Relaxed point defects in LaSb2AsLi6 (R3m)

Each is one defect in a periodic cell, named by the atoms that it adds and removes. Nearby atoms may have rearranged, and its site needn't be the most stable one. Unless it was free, the lattice is the bulk crystal's, which may come from another functional.

One interstitial Sb atom (As7La7Li42Sb15, charge +1), loosely relaxed in r2SCAN+rVV10:
71
Lattice="9.0446 7.8329 0 -2.2612 11.7493 0 0 5.2219 10.9949" pbc="T T T"
La -2.247 11.729 0.037
La 2.231 3.911 0.083
La 0.191 7.797 0.107
La 4.522 7.872 0.059
La 2.269 11.746 0.064
La 6.88 11.658 0.141
As 6.387 14.599 0.709
Sb 6.808 9.075 2.046
Sb -0.003 13.016 2.023
Sb 0.122 5.146 2.128
Sb 4.44 5.257 2.139
Sb 2.283 9.142 2.074
Sb 4.491 13.03 2.127
Sb 6.778 16.969 2.081
Li 0.044 10.426 2.819
Li 0.034 2.588 2.865
Li 2.261 6.552 2.939
Li 4.559 10.397 2.857
Li 2.224 14.361 2.89
Li 4.488 18.242 2.859
Li 6.921 14.266 3.156
Li 6.816 19.639 3.676
Li 2.242 3.945 3.779
Li 4.53 7.797 3.783
Li 6.806 11.627 3.848
Li 4.477 15.665 3.775
Li 0.097 7.881 3.859
Li 2.242 11.685 3.871
Li 6.78 9.086 4.796
Li 0.004 13.073 4.806
Li -0.01 5.227 4.865
Li 2.301 9.119 4.859
Li 4.538 13.077 4.884
Li 6.776 16.932 4.851
Li 2.225 16.953 4.866
Sb 0.027 10.438 5.675
Sb 4.547 10.443 5.686
Sb 4.504 18.242 5.705
Sb 6.767 22.197 5.7
Sb 2.239 6.53 5.778
Sb 2.252 14.351 5.766
Sb 6.782 14.376 5.843
Li 6.8 19.566 6.345
Li 4.538 7.823 6.619
Li 0.002 7.881 6.697
Li 2.299 11.729 6.686
Li 6.786 11.749 6.663
Li -0.036 15.667 6.679
Li 4.486 15.678 6.707
Li 4.584 20.845 7.445
Li 0.02 13.072 7.526
Li -0.071 5.347 7.556
Li 2.338 8.998 7.597
Li 4.571 13.095 7.608
Li 2.147 16.977 7.57
Li 6.725 16.973 7.579
Li 0.145 10.371 8.534
Li 4.488 10.477 8.473
Li 6.785 22.337 8.549
Li 2.227 6.487 8.631
Li 2.289 14.372 8.601
Li 6.778 14.422 8.647
Li 4.402 18.239 8.577
Sb 6.833 19.611 9.035
As 2.163 19.567 9.227
As 0.037 7.826 9.326
As 2.325 11.743 9.311
As 6.765 11.878 9.262
As 0.043 15.656 9.344
As 4.557 15.703 9.372
La 4.083 21.133 10.908

One interstitial Sb atom (As7La7Li42Sb15, charge +3), loosely relaxed in r2SCAN+rVV10:
71
Lattice="9.0446 7.8329 0 -2.2612 11.7493 0 0 5.2219 10.9949" pbc="T T T"
La 4.328 7.966 0.018
La -2.112 11.868 0.036
La 2.196 3.972 0.117
La -0.084 7.861 0.111
La 2.228 11.79 0.131
La 6.754 11.763 0.101
La 4.528 15.529 0.072
Li 6.766 6.572 0.986
Sb -0.08 5.231 2.074
Sb 4.535 5.278 2.059
Sb 6.757 9.101 2.076
Sb 2.151 9.182 2.117
Sb -0.028 13.116 2.111
Sb 4.479 13.06 2.096
Sb 6.686 17.032 2.076
Li 2.151 6.509 2.816
Li -0.048 2.653 2.923
Li 4.483 10.509 2.871
Li 2.227 14.41 2.921
Li 6.736 14.393 2.882
Li -0.083 10.499 2.954
Li 4.538 18.274 3.323
Li 2.187 11.84 3.826
Li 4.523 15.58 3.81
Li 6.827 19.679 3.797
Li 2.186 3.913 3.879
Li -0.097 7.846 3.85
Li 6.754 11.825 3.855
Sb 4.395 7.882 3.951
Li -0.077 5.247 4.84
Li 2.084 9.241 4.93
Li 6.793 9.184 4.912
Li -0.046 13.099 4.9
Li 4.479 13.065 4.866
Li 2.249 16.915 4.905
Li 6.706 17.015 4.889
Sb 2.197 6.541 5.745
Sb -0.097 10.498 5.805
Sb 4.458 10.472 5.818
Sb 2.231 14.368 5.777
Sb 6.737 14.386 5.788
Sb 6.747 22.259 5.802
Sb 4.456 18.315 5.964
Li -0.05 7.881 6.714
Li 2.175 11.802 6.71
Li -0.006 15.683 6.738
Li 4.492 15.676 6.719
Li 6.746 19.652 6.728
Li 6.739 11.774 6.754
Li 4.434 7.878 6.871
Li -0.119 5.208 7.602
Li -0.072 13.08 7.616
Li 4.456 13.141 7.602
Li 6.777 17.004 7.631
Li 4.492 20.894 7.637
Li 2.136 9.273 7.679
Li 2.279 16.955 7.658
Li 2.261 6.597 8.618
Li 2.188 14.393 8.614
Li -0.061 10.507 8.66
Li 4.5 10.483 8.721
Li 6.749 14.4 8.663
Li 4.486 18.289 8.722
Li 6.74 22.237 8.68
As 0.001 7.926 9.343
As 2.209 11.797 9.35
As 6.772 11.822 9.41
As 0.009 15.715 9.364
As 4.482 15.719 9.359
As 2.232 19.618 9.422
As 6.763 19.615 9.363

One interstitial Sb atom (As7La7Li42Sb15, charge -1), loosely relaxed in r2SCAN+rVV10:
71
Lattice="9.0446 7.8329 0 -2.2612 11.7493 0 0 5.2219 10.9949" pbc="T T T"
La 4.322 16.064 0.048
La 2.292 3.952 0.079
La 0.062 7.869 0.064
La 4.516 7.874 0.113
La 7.021 11.394 0.077
La -2.183 11.757 0.052
La 2.464 11.868 0.136
As 5.337 13.534 0.198
Sb -0.003 5.208 2.036
Sb 2.26 9.153 2.038
Sb -0.014 13.087 2.031
Sb 6.769 16.989 2.012
Sb 6.811 8.989 2.123
Sb 4.408 5.265 2.165
Li 6.658 14.295 2.378
Sb 4.307 12.906 2.556
Li 0.016 10.453 2.79
Li -0.019 2.629 2.89
Li 2.191 6.587 2.899
Li 4.564 10.296 2.951
Li 2.158 14.417 2.998
Li 4.506 18.188 2.965
Li 6.83 19.571 3.602
Li -0.179 7.811 3.678
Li 2.179 4.001 3.785
Li 4.524 7.74 3.857
Li 2.185 11.649 3.855
Li 6.753 11.848 3.864
Li 4.587 15.542 3.886
Li -0.002 5.276 4.813
Li 2.255 9.093 4.817
Li 6.811 9.122 4.84
Li -0.002 13.108 4.802
Li 6.777 17.012 4.794
Li 2.268 16.927 4.901
Li 4.527 13.043 5.142
Sb 0.045 10.477 5.638
Sb -2.247 14.44 5.699
Sb 6.821 14.423 5.7
Sb 2.286 6.53 5.757
Sb 4.551 10.395 5.771
Sb 4.526 18.247 5.771
Sb 2.253 14.356 5.851
Li 6.832 19.634 6.367
Li 0.033 7.91 6.589
Li 4.578 7.802 6.703
Li 2.31 11.716 6.708
Li 6.802 11.806 6.677
Li 0.003 15.71 6.715
Li 4.575 15.664 6.719
Li 0.005 5.416 7.539
Li 0.047 13.101 7.512
Li 6.814 17.129 7.506
Li 4.632 20.844 7.527
Li 2.368 8.98 7.612
Li 2.284 16.89 7.636
Li 4.506 13.119 7.805
Li 0.184 10.408 8.523
Li 4.533 10.476 8.536
Li 6.822 14.433 8.5
Li 6.832 22.394 8.547
Li 2.352 6.509 8.635
Li 2.277 14.371 8.687
Li 4.512 18.267 8.724
Sb 6.961 19.693 9.008
As 0.168 7.819 9.198
As 2.348 11.78 9.332
As 6.84 11.953 9.251
As 4.569 15.575 9.319
As 2.201 19.708 9.293
As 0.112 15.74 9.357

One interstitial Li atom (As7La7Li43Sb14, charge +1), loosely relaxed in r2SCAN+rVV10:
71
Lattice="9.0446 7.8329 0 -2.2612 11.7493 0 0 5.2219 10.9949" pbc="T T T"
La 4.522 7.634 0.048
La 2.086 11.843 0.038
La 6.933 11.83 0.016
La 2.256 3.908 0.083
La 0.007 7.861 0.089
La 4.537 15.614 0.086
La 6.748 19.584 0.091
Li 4.52 10.44 0.967
Sb 2.305 9.162 2.037
Sb 0 5.241 2.08
Sb 4.503 5.166 2.078
Sb 6.694 9.159 2.059
Sb 4.501 12.962 2.06
Sb -0.065 13.051 2.078
Sb 6.757 16.952 2.059
Li -0.042 2.613 2.878
Li 2.265 6.541 2.868
Li -0.014 10.427 2.854
Li 2.248 14.326 2.888
Li 6.756 14.353 2.869
Li 4.512 18.269 2.867
Li 4.504 10.432 3.286
Li 2.24 3.917 3.787
Li 4.522 7.75 3.793
Li -0.022 7.816 3.832
Li 2.174 11.76 3.789
Li 6.823 11.784 3.782
Li 6.783 19.57 3.838
Li 4.512 15.666 3.858
Li 2.267 9.136 4.846
Li 6.769 16.958 4.833
Li -0.007 5.217 4.856
Li 6.748 9.135 4.862
Li 4.503 13.017 4.858
Li -0.027 13.061 4.858
Li 2.244 16.938 4.854
Sb 2.259 6.524 5.737
Sb -0.007 10.437 5.732
Sb 6.762 22.189 5.75
Sb 2.255 14.343 5.772
Sb 6.768 14.35 5.761
Sb 4.511 18.256 5.758
Sb 4.509 10.429 5.899
Li 0.006 7.829 6.677
Li 4.523 7.804 6.698
Li 2.228 11.749 6.695
Li 6.789 11.749 6.696
Li 4.518 15.648 6.728
Li -0.014 15.669 6.662
Li 6.778 19.579 6.683
Li 6.783 16.954 7.531
Li -0.015 5.207 7.569
Li 2.275 9.138 7.563
Li 4.496 13.003 7.559
Li -0.026 13.086 7.569
Li 2.238 16.95 7.553
Li 4.506 20.884 7.576
Li 2.24 6.541 8.574
Li 0.024 10.462 8.568
Li 2.278 14.365 8.648
Li 6.766 14.36 8.633
Li 4.525 18.26 8.634
Li 6.776 22.195 8.613
Li 4.526 10.413 8.653
As 0.028 7.85 9.316
As 6.809 11.737 9.338
As 2.267 11.751 9.336
As -0.017 15.686 9.309
As 2.268 19.6 9.335
As 6.825 19.618 9.321
As 4.543 15.68 9.397

One interstitial La atom (As7La8Li42Sb14, charge +3), loosely relaxed in r2SCAN+rVV10:
71
Lattice="9.0446 7.8329 0 -2.2612 11.7493 0 0 5.2219 10.9949" pbc="T T T"
La 2.209 3.956 0.132
La -0.079 7.881 0.108
La 2.191 11.823 0.134
La 6.759 11.776 0.105
La -2.13 11.874 0.051
La 4.517 15.551 0.082
Li 6.731 6.604 1.042
Sb -0.102 5.239 2.086
Sb 4.534 5.262 2.091
Sb 6.766 9.127 2.097
Sb 2.159 9.192 2.125
Sb -0.036 13.112 2.135
Sb 4.481 13.094 2.112
Sb 6.709 17.028 2.075
Li 2.085 6.478 2.759
Li 4.483 10.618 2.792
Li -0.034 2.667 2.922
Li -0.068 10.501 2.927
Li 2.223 14.401 2.917
Li 6.746 14.412 2.892
Li 4.704 18.145 3.327
Li -0.064 7.852 3.835
Li 2.194 11.834 3.831
Li 6.869 19.674 3.819
Li 2.185 3.927 3.876
Li 6.753 11.847 3.863
Li 4.531 15.522 3.862
La 4.466 7.866 3.975
Li -0.069 5.26 4.873
Li -0.028 13.103 4.911
Li 4.491 13.055 4.885
Li 6.744 16.992 4.908
Li 2.027 9.292 4.974
Li 6.939 9.265 4.962
Li 2.251 16.79 4.962
Sb 2.203 6.56 5.817
Sb -0.1 10.509 5.821
Sb 2.246 14.331 5.805
Sb 6.733 14.391 5.785
Sb 6.788 22.269 5.839
Sb 4.502 10.491 5.857
Sb 4.469 18.311 5.952
Li -0.091 7.883 6.729
Li 2.191 11.786 6.746
Li 6.79 11.821 6.792
Li 0.007 15.678 6.753
Li 4.5 15.657 6.753
Li 6.755 19.656 6.761
Li 4.452 7.891 7.01
Li 0.034 5.279 7.585
Li -0.064 13.077 7.62
Li 4.482 13.058 7.555
Li 6.718 17.034 7.617
Li 2.114 9.213 7.682
Li 2.253 16.976 7.676
Li 4.508 20.943 7.658
Li 2.202 14.403 8.619
Li 2.253 6.592 8.67
Li -0.065 10.5 8.672
Li 4.489 10.493 8.739
Li 6.767 14.394 8.656
Li 4.491 18.316 8.727
Li 6.749 22.269 8.699
As 0.004 7.908 9.361
As 2.201 11.802 9.366
As 0.004 15.735 9.361
As 4.487 15.75 9.37
As 6.77 19.637 9.382
As 6.751 11.819 9.457
As 2.229 19.642 9.459
La 4.336 13.194 10.97

As in place of one Li atom (As8La7Li41Sb14, charge +2), loosely relaxed in r2SCAN+rVV10:
70
Lattice="9.0446 7.8329 0 -2.2612 11.7493 0 0 5.2219 10.9949" pbc="T T T"
La 4.522 15.66 0.005
La 2.253 3.9 0.117
La 0.012 7.827 0.131
La 4.512 7.836 0.103
La -2.239 11.756 0.1
La 2.234 11.76 0.13
La 6.793 11.767 0.083
Sb 6.773 9.147 2.026
Sb -0.023 5.207 2.109
Sb 4.524 5.212 2.087
Sb 2.262 9.125 2.126
Sb -0.024 13.042 2.128
Sb 4.513 13.054 2.079
Sb 6.75 16.966 2.077
Li 4.529 10.449 2.841
Li 4.516 18.298 2.83
Li -0.021 2.601 2.884
Li 2.25 6.519 2.884
Li -0.004 10.411 2.882
Li 2.257 14.355 2.884
Li 6.784 14.381 2.866
Li 2.325 3.961 3.727
Li 4.492 7.809 3.732
Li 2.162 11.773 3.744
Li 6.76 11.819 3.691
Li 4.531 15.601 3.67
Li 6.834 19.534 3.708
Li -0.003 7.814 3.793
Li 6.806 9.147 4.644
Li -0.071 5.233 4.87
Li 2.259 9.06 4.888
Li -0.022 13.034 4.9
Li 4.532 13.067 4.861
Li 2.252 16.969 4.875
Li 6.833 16.991 4.851
Sb 2.233 6.447 5.785
Sb 0.06 10.43 5.778
Sb 4.592 10.387 5.775
Sb 2.264 14.344 5.783
Sb 6.748 14.42 5.765
Sb 4.541 18.356 5.774
Sb 6.729 22.186 5.843
Li 0.002 7.816 6.704
Li 4.507 15.691 6.747
Li 4.442 7.767 6.755
Li 2.278 11.74 6.765
Li 6.77 11.878 6.752
Li 0.033 15.645 6.782
Li 6.898 19.535 6.755
As 4.521 20.903 7.204
Li 6.821 16.933 7.632
Li 0.011 5.235 7.661
Li 2.194 9.094 7.689
Li 0.038 13.052 7.704
Li 4.49 13.116 7.665
Li 2.242 16.93 7.708
Li 2.248 6.498 8.664
Li 0.034 10.437 8.653
Li 4.573 10.415 8.651
Li 2.267 14.364 8.676
Li 6.786 14.4 8.655
Li 4.529 18.342 8.654
Li 6.748 22.178 8.694
As 0.025 7.856 9.35
As 4.525 15.705 9.347
As 2.297 11.763 9.362
As 6.803 11.855 9.369
As 0.02 15.661 9.373
As 2.195 19.545 9.381
As 6.88 19.577 9.373

As in place of one Li atom (As8La7Li41Sb14, charge -2), loosely relaxed in r2SCAN+rVV10:
70
Lattice="9.0446 7.8329 0 -2.2612 11.7493 0 0 5.2219 10.9949" pbc="T T T"
La 2.25 3.945 0.102
La 0.036 7.832 0.1
La 4.555 7.905 0.084
La 2.288 11.721 0.104
La -2.254 11.768 0.117
La 6.846 11.771 0.111
La 4.557 15.686 0.057
Sb 4.532 5.231 2.017
Sb 4.517 13.079 2.022
Sb 6.813 16.964 2.049
Sb 0.014 5.225 2.104
Sb 2.266 9.134 2.054
Sb 0.022 13.08 2.077
Sb 6.792 9.154 2.156
Li 4.505 10.487 2.823
Li 4.541 18.265 2.805
Li 0.008 2.61 2.926
Li 2.291 6.53 2.864
Li -0.003 10.47 2.904
Li 6.784 14.339 2.918
Li 2.273 14.389 2.875
Li 2.251 3.915 3.837
Li 0.027 7.812 3.772
Li 4.569 7.885 3.758
Li 2.291 11.764 3.827
Li 4.526 15.735 3.774
Li 6.699 19.557 3.949
Li 6.758 11.671 3.958
Li 2.205 9.152 4.829
Li 4.493 13.119 4.805
Li 6.806 16.881 4.838
Li 2.237 16.962 4.806
Li 0.001 5.214 4.87
Li -0.011 13.041 4.864
Li 6.711 9.104 5.159
Sb 4.374 10.545 5.608
Sb 4.53 18.131 5.607
Sb 2.274 6.538 5.728
Sb -0.055 10.446 5.78
Sb 6.792 14.283 5.799
Sb 2.239 14.381 5.756
Sb 6.805 22.203 5.78
Li 4.636 7.911 6.588
Li 0.02 7.807 6.686
Li 2.22 11.781 6.71
Li -0.012 15.684 6.731
Li 4.568 15.661 6.693
Li 6.476 19.676 6.847
Li 6.692 11.405 6.864
Li -0.218 5.111 7.593
Li 2.313 9.078 7.593
Li -0.147 12.99 7.611
Li 4.591 13.105 7.565
Li 2.274 17.023 7.572
Li 6.963 17.081 7.601
As 3.998 20.578 8.285
Li 2.144 6.436 8.548
Li 4.575 10.583 8.563
Li 2.256 14.37 8.609
Li 4.683 18.243 8.556
Li 0.17 10.446 8.659
Li 6.813 14.514 8.66
Li 6.675 22.124 8.65
As 0.053 7.901 9.332
As 2.366 11.787 9.337
As 2.023 19.465 9.297
As 6.848 12.054 9.387
As -0.001 15.67 9.355
As 4.55 15.733 9.352
As 7.084 19.472 9.383

As in place of one Li atom (As8La7Li41Sb14, charge -4), loosely relaxed in r2SCAN+rVV10:
70
Lattice="9.0446 7.8329 0 -2.2612 11.7493 0 0 5.2219 10.9949" pbc="T T T"
La 2.257 3.851 0.082
La 0.039 7.772 0.071
La 4.548 7.886 0.082
La 8.999 7.854 0.095
La 2.221 11.737 0.055
La 6.838 11.735 0.087
Sb 4.532 5.196 1.984
Sb 4.493 13.069 2.015
Sb 6.768 16.916 2.003
Sb 0.016 5.208 2.092
Sb 2.227 9.122 2.06
Sb -0.021 13.053 2.09
Sb 6.784 9.147 2.163
Li 4.495 10.461 2.809
Li 4.528 18.257 2.794
Li 0.015 2.614 2.852
Li 2.319 6.52 2.878
Li -0.057 10.452 2.885
Li 6.775 14.305 2.879
Li 2.252 14.363 2.854
Li 0.013 7.809 3.72
Li 4.516 15.706 3.685
Li 2.208 3.868 3.806
Li 2.292 11.732 3.783
Li 6.806 11.622 3.94
Li 4.638 7.923 3.955
Li 6.677 19.652 3.982
Li 0.039 5.258 4.847
Li 2.199 9.146 4.83
Li 0.028 13.027 4.849
Li 4.513 13.098 4.794
Li 2.24 16.937 4.785
Li 6.787 16.902 4.802
Li 6.778 9.163 5.423
Sb 4.388 10.527 5.613
Sb -2.133 14.433 5.649
Sb 4.525 18.147 5.622
Sb 2.259 14.356 5.747
Sb 2.312 6.559 5.76
Sb -0.06 10.441 5.754
Sb 6.797 14.302 5.755
Li 0.001 7.837 6.66
Li 2.234 11.73 6.7
Li 0.01 15.695 6.719
Li 4.555 15.65 6.688
Li 4.865 8.035 6.888
Li 6.771 11.446 6.852
Li 6.45 19.797 6.913
Li -0.232 5.235 7.604
Li 2.378 8.896 7.593
Li -0.093 12.97 7.622
Li 4.593 13.013 7.608
Li 2.254 17.107 7.581
Li 6.872 17.185 7.603
As 4.511 20.963 8.102
Li 0.22 10.359 8.626
Li 4.598 10.394 8.557
Li 2.27 14.375 8.598
Li 6.74 14.585 8.632
Li 4.51 18.421 8.567
Li 6.687 22.159 8.565
Li 2.112 6.355 8.657
As 0.027 7.829 9.288
As 2.378 11.771 9.304
As -0.022 15.581 9.34
As 4.511 15.773 9.317
As 6.784 12.194 9.385
As 7.173 19.347 9.385
As 1.919 19.354 9.376
La 4.54 20.882 10.89

As in place of one Li atom (As8La7Li41Sb14, charge +1, atomic moments summing to 0.5 μB), loosely relaxed in r2SCAN+rVV10:
70
Lattice="9.0446 7.8329 0 -2.2612 11.7493 0 0 5.2219 10.9949" pbc="T T T"
La 2.248 3.891 0.12
La -0.001 7.843 0.099
La 4.514 7.834 0.107
La -2.246 11.738 0.081
La 2.221 11.732 0.121
La 6.785 11.755 0.087
Sb -0.025 5.231 2.074
Sb 4.527 5.207 2.09
Sb 2.252 9.12 2.13
Sb 6.776 9.137 2.062
Sb -0.023 13.026 2.096
Sb 4.512 13.045 2.082
Sb 6.731 16.963 2.079
Li 0.01 2.621 2.827
Li 2.262 6.515 2.9
Li -0.019 10.416 2.886
Li 4.54 10.441 2.863
Li 2.243 14.354 2.874
Li 6.779 14.373 2.868
Li 4.514 18.302 2.875
Li 2.176 11.774 3.732
Li 6.845 11.798 3.72
Li 4.514 15.58 3.678
Li 6.855 19.613 3.734
Li 2.247 3.913 3.782
Li -0.01 7.833 3.781
Li 4.516 7.833 3.824
Li -0.006 5.283 4.833
Li 6.9 9.207 4.773
Li 2.251 9.096 4.899
Li 4.575 13.044 4.863
Li 0.04 13.059 4.869
Li 2.248 16.965 4.879
Li 6.814 17.003 4.859
Sb -2.149 14.452 5.661
Sb 2.258 6.51 5.797
Sb 4.581 10.378 5.815
Sb 0.032 10.459 5.786
Sb 2.323 14.331 5.776
Sb 6.779 14.402 5.757
Sb 4.511 18.356 5.826
Li -0.023 7.837 6.701
Li 6.864 11.752 6.7
Li 0.057 15.665 6.709
Li 6.828 19.686 6.71
Li 4.412 7.76 6.846
Li 2.286 11.732 6.772
Li 4.538 15.672 6.757
As 4.356 20.812 7.342
Li 0.033 5.224 7.59
Li 4.563 13.043 7.647
Li 0.046 13.093 7.642
Li 6.796 17.041 7.634
Li 2.139 9.073 7.681
Li 2.232 16.891 7.698
Li 6.692 22.145 8.545
Li 6.796 14.41 8.629
Li 2.227 6.481 8.684
Li 4.524 10.374 8.687
Li 0.021 10.461 8.658
Li 2.295 14.339 8.661
Li 4.475 18.328 8.693
As 6.79 11.839 9.349
As 0.009 15.641 9.332
As 0.014 7.86 9.35
As 2.291 11.768 9.375
As 4.533 15.688 9.36
As 6.853 19.568 9.361
As 2.113 19.489 9.483
La 4.506 20.872 10.989

As in place of one Li atom (As8La7Li41Sb14, charge -1, atomic moments summing to 0.5 μB), relaxed in r2SCAN+rVV10:
70
Lattice="9.0446 7.8329 0 -2.2612 11.7493 0 0 5.2219 10.9949" pbc="T T T"
La 2.246 3.958 0.122
La 0.02 7.839 0.094
La 4.56 7.869 0.093
La 2.27 11.72 0.101
La 6.818 11.748 0.125
La -2.249 11.773 0.112
La 4.554 15.677 0.073
Sb 4.518 5.224 2.032
Sb 4.52 13.074 2.047
Sb 0.008 5.227 2.094
Sb 2.252 9.133 2.071
Sb 6.786 9.148 2.149
Sb 0.019 13.074 2.07
Sb 6.807 16.964 2.069
Li 4.508 10.475 2.843
Li 4.533 18.264 2.817
Li 0.009 2.611 2.914
Li 2.286 6.529 2.874
Li -0.008 10.472 2.912
Li 6.784 14.341 2.916
Li 2.27 14.38 2.881
Li 2.253 3.914 3.834
Li 0.021 7.813 3.769
Li 4.568 7.872 3.774
Li 2.287 11.765 3.838
Li 4.522 15.723 3.772
Li 6.77 11.679 3.926
Li 6.695 19.563 3.922
Li 2.21 9.148 4.833
Li 4.503 13.113 4.816
Li 6.81 16.887 4.84
Li 2.242 16.959 4.804
Li 0.01 5.218 4.867
Li -0.01 13.043 4.855
Li 6.726 9.112 5.166
Sb 4.382 10.537 5.647
Sb 4.533 18.133 5.637
Sb 2.286 6.54 5.74
Sb -0.049 10.445 5.786
Sb 6.799 14.292 5.799
Sb -2.231 14.377 5.773
Sb 2.242 14.375 5.762
Li 4.625 7.897 6.602
Li 0.022 7.799 6.687
Li 2.214 11.783 6.717
Li -0.012 15.687 6.725
Li 4.563 15.652 6.688
Li 6.71 11.514 6.813
Li 6.565 19.642 6.803
Li 2.274 16.972 7.539
Li -0.178 5.128 7.597
Li 2.27 9.112 7.559
Li -0.122 13.023 7.587
Li 4.558 13.118 7.563
Li 6.935 17.025 7.579
As 4.083 20.638 8.21
Li 2.185 6.467 8.558
Li 4.524 10.593 8.576
Li 2.254 14.363 8.618
Li 4.65 18.2 8.562
Li 6.67 22.131 8.634
Li 0.113 10.447 8.655
Li 6.806 14.478 8.659
As 0.053 7.894 9.34
As 0.009 15.681 9.349
As 2.164 19.534 9.303
As 2.327 11.784 9.351
As 6.834 12.001 9.396
As 4.536 15.71 9.351
As 7.008 19.493 9.405

As in place of one La atom (As8La6Li42Sb14, charge -2), loosely relaxed in r2SCAN+rVV10:
70
Lattice="9.0446 7.8329 0 -2.2612 11.7493 0 0 5.2219 10.9949" pbc="T T T"
La 0.007 7.884 0.003
La 6.817 11.741 0.004
As 6.746 19.578 1.742
Sb -0.003 5.202 2.039
Sb 4.516 5.255 2.014
Sb 2.215 9.143 2.016
Sb 6.615 9.251 2.04
Sb 4.505 12.991 2.018
Sb 0.167 13.16 1.974
Sb 6.734 16.76 2.04
Li 0.014 2.553 2.841
Li 2.25 6.543 2.785
Li -0.086 10.474 2.845
Li 4.55 18.312 2.847
Li 4.402 10.472 2.94
Li 6.764 14.218 2.891
Li 2.363 14.455 2.9
Li 2.254 3.955 3.73
Li 0.016 7.812 3.736
Li 4.476 7.799 3.741
Li 2.197 11.796 3.687
Li 6.778 11.686 3.792
Li 4.604 15.695 3.8
Li 6.747 19.572 4.254
Li 6.688 9.148 4.816
Li 2.252 9.176 4.778
Li 0.024 13.076 4.765
Li 4.475 13.054 4.79
Li 6.791 16.912 4.807
Li 2.272 16.972 4.784
Li -0.016 5.206 4.918
Sb 2.302 6.569 5.637
Sb -0.021 10.439 5.688
Sb 4.504 10.479 5.746
Sb 2.231 14.389 5.716
Sb 6.716 14.354 5.693
Sb 4.531 18.282 5.698
Sb 6.771 22.109 5.67
Li 4.525 7.857 6.643
Li -0.001 7.648 6.659
Li 2.249 11.779 6.653
Li 6.951 11.826 6.705
Li 4.497 15.675 6.663
Li -0.182 15.783 6.661
Li 6.795 19.557 6.8
Li 2.126 9.087 7.512
Li 4.662 12.998 7.537
Li 0.022 13.249 7.547
Li 2.114 16.934 7.529
Li 6.869 16.812 7.57
Li 4.496 21.008 7.574
Li 2.116 6.457 8.539
Li 4.538 18.274 8.538
Li 4.462 10.426 8.576
Li -0.016 10.534 8.55
Li 6.966 14.241 8.561
Li 2.347 14.358 8.566
Li 6.78 22.362 8.556
As 0.019 7.987 9.222
As 0.13 15.622 9.237
As 2.263 19.573 9.249
As 6.692 11.693 9.273
As 2.268 11.787 9.285
As 4.611 15.672 9.258
As 6.787 19.652 9.313
Li 0.04 5.204 10.208
La 2.233 9.162 10.975
La 4.545 13.022 10.991
La 2.265 16.961 10.976
La 4.48 20.888 10.98

As in place of one La atom (As8La6Li42Sb14, charge -4), relaxed in r2SCAN+rVV10:
70
Lattice="9.0446 7.8329 0 -2.2612 11.7493 0 0 5.2219 10.9949" pbc="T T T"
La 4.59 15.825 0.046
La 2.241 3.942 0.101
La 4.744 7.77 0.056
La -0.022 7.951 0.114
La 6.839 11.724 0.111
La 2.31 11.76 0.076
Li 6.641 19.535 1.916
Sb 0.006 13.038 1.99
Sb 0.006 5.194 2.111
Sb 4.53 5.234 2.095
Sb 2.255 9.154 2.059
Sb 4.532 13.091 2.053
Sb 6.649 9.277 2.222
Sb 6.831 16.83 2.251
Li 2.264 6.556 2.847
Li 2.263 14.373 2.847
Li 4.436 10.519 2.945
Li 0.002 2.527 2.962
Li -0.06 10.468 2.96
Li 6.814 14.296 2.955
Li 4.558 18.313 2.97
Li 6.785 11.713 3.73
Li 2.241 3.903 3.823
Li 4.522 7.888 3.801
Li 2.199 11.781 3.834
Li 4.607 15.662 3.782
Li -0.043 7.851 3.859
Li 2.277 9.169 4.822
Li -0.156 12.935 4.788
Li 4.503 13.072 4.831
Li 6.88 9.088 4.883
Li 2.278 16.965 4.856
Li 6.763 17.105 4.91
Li -0.004 5.235 4.995
Sb 2.322 6.582 5.676
Sb 2.21 14.356 5.737
Sb 0.055 10.385 5.828
Sb 4.501 10.479 5.792
Sb -2.219 14.359 5.798
Sb 6.746 14.408 5.767
Sb 4.466 18.267 5.863
Li 6.913 11.824 6.5
Li 6.81 19.544 6.647
Li 0.016 7.634 6.735
Li 4.508 7.88 6.749
Li 4.512 15.661 6.705
Li -0.089 15.807 6.719
Li 2.233 11.795 6.78
Li 1.991 9.138 7.554
Li 4.649 13.028 7.554
Li -0.107 13.275 7.649
Li 2.264 16.932 7.618
Li 4.587 20.967 7.592
Li 6.87 16.778 7.669
Li 2.289 6.534 8.486
Li 4.201 10.27 8.616
Li -0.012 10.593 8.672
Li 7.171 14.109 8.732
Li 2.392 14.329 8.654
Li 4.577 18.3 8.663
Li 6.784 22.662 8.724
As 6.283 11.488 8.818
As 0.097 8.035 9.291
As 0.27 15.671 9.269
As 4.684 15.657 9.339
As 6.813 19.713 9.345
As 2.233 11.793 9.426
As 2.24 19.533 9.373
Li -1.435 17.415 10.464
As 7.665 12.113 10.701
